Relaxed structures: FrCrN2

One point defect at a time was put into FrCrN2: Cr vacancy; Cr interstitial. The perfect cell has 32 atoms. Its lattice was held, and the atoms relaxed.

A neutral Cr vacancy in FrCrN2 (Fd-3m), 32-atom cell, relaxed in r2SCAN:
{"group": "P-43m", "cell": {"a": 8.219}, "sites": [["Cr", "3c", 0, 0.5, 0.5], ["Cr", "4e", 0.2557, 0.2557, 0.7443], ["Fr", "1b", 0.5, 0.5, 0.5], ["Fr", "3d", 0, 0, 0.5], ["Fr", "4e", 0.2353, 0.2353, 0.2353], ["N", "4e", 0.1447, 0.1447, 0.8553], ["N", "12i", 0.1233, 0.3788, 0.6212]]}

A neutral Cr vacancy in FrCrN2 (Fd-3m), 32-atom cell, relaxed in PBEsol:
{"group": "P-43m", "cell": {"a": 8.169}, "sites": [["Cr", "3c", 0, 0.5, 0.5], ["Cr", "4e", 0.2545, 0.2545, 0.7455], ["Fr", "1b", 0.5, 0.5, 0.5], ["Fr", "3d", 0, 0, 0.5], ["Fr", "4e", 0.2342, 0.2342, 0.2342], ["N", "4e", 0.1422, 0.1422, 0.8578], ["N", "12i", 0.1227, 0.3779, 0.6221]]}

A neutral Cr vacancy in FrCrN2 (Fd-3m), 32-atom cell, relaxed in r2SCAN+rVV10:
{"group": "P-43m", "cell": {"a": 8.192}, "sites": [["Cr", "3c", 0, 0.5, 0.5], ["Cr", "4e", 0.2548, 0.2548, 0.7452], ["Fr", "1b", 0.5, 0.5, 0.5], ["Fr", "3d", 0, 0, 0.5], ["Fr", "4e", 0.2357, 0.2357, 0.2357], ["N", "4e", 0.1434, 0.1434, 0.8566], ["N", "12i", 0.123, 0.3784, 0.6216]]}

A neutral Cr interstitial in FrCrN2 (Fd-3m), 32-atom cell, spin-polarized, relaxed in r2SCAN:
33
Lattice="-8.2192 0 0 0 0 8.2192 0 8.2192 0" pbc="T T T"
Cr -4.089 4.13 0.256
N -7.191 1.029 0.972
N -0.998 7.221 0.984
N -5.144 3.075 1.114
N -3.049 5.17 1.137
Fr -1.928 1.949 2.008
Fr -6.27 6.291 2.008
Cr -6.228 1.991 2.073
Cr -1.959 6.26 2.098
N -5.184 0.981 3.084
N -7.238 3.035 3.084
N -0.946 5.22 3.1
N -2.999 7.273 3.1
Fr -4.118 4.101 3.563
Cr -4.1 0.02 4.115
Cr -8.199 4.119 4.115
Fr -8.171 0.048 4.158
N -3.131 1.103 5.146
N -1.069 3.15 5.138
N -7.116 5.088 5.146
N -5.07 7.15 5.138
Cr -4.043 4.176 6.131
Fr -1.947 6.273 6.104
Fr -6.193 2.026 6.17
Cr -2.075 2.104 6.152
Cr -6.115 6.144 6.152
N -1.014 1.037 7.124
N -7.182 7.205 7.124
N -3.048 3.097 7.338
N -5.122 5.171 7.338
Cr -8.206 0.013 8.127
Fr -0.006 4.134 8.212
Fr -4.085 8.213 8.212

A neutral Cr interstitial in FrCrN2 (Fd-3m), 32-atom cell, spin-polarized, relaxed in PBEsol:
33
Lattice="-8.1691 0 0 0 0 8.1691 0 8.1691 0" pbc="T T T"
Cr -4.062 4.107 0.257
N -7.15 1.019 0.947
N -0.984 7.185 0.971
N -5.116 3.053 1.14
N -3.02 5.149 1.169
Fr -1.919 1.937 2.003
Fr -6.233 6.25 2.003
Cr -6.187 1.982 2.057
Cr -1.949 6.22 2.084
N -5.156 0.975 3.064
N -7.194 3.013 3.064
N -0.94 5.191 3.088
N -2.978 7.229 3.088
Fr -4.096 4.073 3.562
Cr -4.076 0.019 4.09
Fr -8.119 0.05 4.145
Cr -8.15 4.093 4.09
N -3.12 1.102 5.102
N -1.066 3.129 5.088
N -7.068 5.05 5.102
N -5.04 7.103 5.088
Fr -6.151 2.018 6.138
Cr -2.071 2.1 6.109
Cr -4.022 4.147 6.095
Cr -6.069 6.098 6.109
Fr -1.939 6.23 6.067
N -1.025 1.043 7.074
N -7.126 7.144 7.074
N -3.047 3.105 7.283
N -5.064 5.123 7.283
Cr -8.157 0.012 8.079
Fr -0.009 4.109 8.159
Fr -4.06 8.16 8.159

A neutral Cr interstitial in FrCrN2 (Fd-3m), 32-atom cell, spin-polarized, relaxed in r2SCAN+rVV10:
33
Lattice="-8.1918 0 0 0 0 8.1918 0 8.1918 0" pbc="T T T"
Cr -4.076 4.116 0.252
N -7.166 1.026 0.97
N -0.994 7.198 0.981
N -5.13 3.062 1.107
N -3.033 5.159 1.124
Fr -1.919 1.944 2
Fr -6.248 6.272 2
Cr -6.205 1.986 2.067
Cr -1.953 6.238 2.087
N -5.165 0.979 3.075
N -7.212 3.027 3.075
N -0.945 5.201 3.088
N -2.991 7.247 3.088
Fr -4.098 4.093 3.546
Fr -8.15 0.042 4.143
Cr -4.084 0.02 4.102
Cr -8.172 4.107 4.102
N -3.12 1.102 5.127
N -1.064 3.142 5.123
N -7.09 5.072 5.127
N -5.05 7.128 5.123
Fr -6.178 2.014 6.147
Cr -2.068 2.099 6.135
Cr -4.04 4.152 6.103
Cr -6.093 6.124 6.135
Fr -1.945 6.247 6.091
N -1.008 1.033 7.101
N -7.159 7.183 7.101
N -3.038 3.081 7.32
N -5.111 5.154 7.32
Cr -8.179 0.013 8.102
Fr -0.002 4.12 8.186
Fr -4.071 8.189 8.186
